Relaxed crystal structures

Cs2MnSnS4 (I-4), relaxed in PBE:
{"group": "I-4", "cell": {"a": 7.528, "c": 9.1}, "sites": [["Mn", "2a", 0, 0, 0], ["Sn", "2c", 0, 0.5, 0.25], ["Cs", "2b", 0, 0, 0.5], ["Cs", "2d", 0, 0.5, 0.75], ["S", "8g", 0.1326, 0.2545, 0.1117]]}

Cs5MnS4 (I-4), relaxed in PBE:
{"group": "I-4", "cell": {"a": 10.609, "c": 7.037}, "sites": [["Mn", "2a", 0, 0, 0], ["Cs", "2c", 0, 0.5, 0.25], ["Cs", "8g", 0.3805, 0.2762, 0.1588], ["S", "8g", 0.0646, 0.1823, 0.1528]]}

Cs4SrMnS4 (I222), relaxed in PBE:
{"group": "I222", "cell": {"a": 7.597, "b": 13.886, "c": 7.081}, "sites": [["Mn", "2a", 0, 0, 0], ["Sr", "2c", 0, 0, 0.5], ["S", "8k", 0.1854, 0.0987, 0.2107], ["Cs", "8k", 0.1476, 0.3501, 0.2611]]}

Cs3MnS4 (P-421c), relaxed in PBE:
{"group": "P-42_1c", "cell": {"a": 8.219, "c": 8.666}, "sites": [["Mn", "2b", 0, 0, 0.5], ["Cs", "2a", 0, 0, 0], ["Cs", "4d", 0, 0.5, 0.3828], ["S", "8e", 0.3222, 0.3853, 0.1398]]}

Cs4TlMnS4 (I222), relaxed in PBE:
{"group": "I222", "cell": {"a": 7.323, "b": 13.87, "c": 7.39}, "sites": [["Mn", "2a", 0, 0, 0], ["Tl", "2c", 0, 0, 0.5], ["S", "8k", 0.1763, 0.0964, 0.2012], ["Cs", "8k", 0.1603, 0.3519, 0.26]]}

Cs2Hg2MnS4 (I-4), relaxed in PBE:
{"group": "I-4", "cell": {"a": 7.368, "c": 12.462}, "sites": [["Mn", "2a", 0, 0, 0], ["Cs", "2b", 0, 0, 0.5], ["Cs", "2c", 0, 0.5, 0.25], ["Hg", "4f", 0, 0.5, -0.1115], ["S", "8g", 0.2234, 0.1586, 0.1058]]}

Na2Hg2MnS4 (P42/n), relaxed in PBE:
{"group": "P4_2/n", "origin": 1, "cell": {"a": 8.563, "c": 7.29}, "sites": [["Mn", "2a", 0, 0, 0], ["Hg", "4c", 0.25, 0.25, 0.25], ["Na", "4e", 0, 0.5, 0.066], ["S", "8g", 0.2436, -0.0162, 0.1747]]}

Cs4PbMnS4 (I-4), relaxed in PBE:
{"group": "I-4", "cell": {"a": 9.802, "c": 7.379}, "sites": [["Mn", "2a", 0, 0, 0], ["Pb", "2c", 0, 0.5, 0.25], ["Cs", "8g", 0.3781, 0.2508, 0.142], ["S", "8g", 0.0404, 0.2135, 0.1546]]}

Cs2PbS2 (Ibam), no spin, relaxed in PBE:
{"group": "Ibam", "cell": {"a": 8.048, "b": 13.975, "c": 7.27}, "sites": [["Pb", "4a", 0, 0, 0.25], ["S", "8j", 0.2102, 0.1056, 0], ["Cs", "8j", 0.143, 0.3521, 0]]}
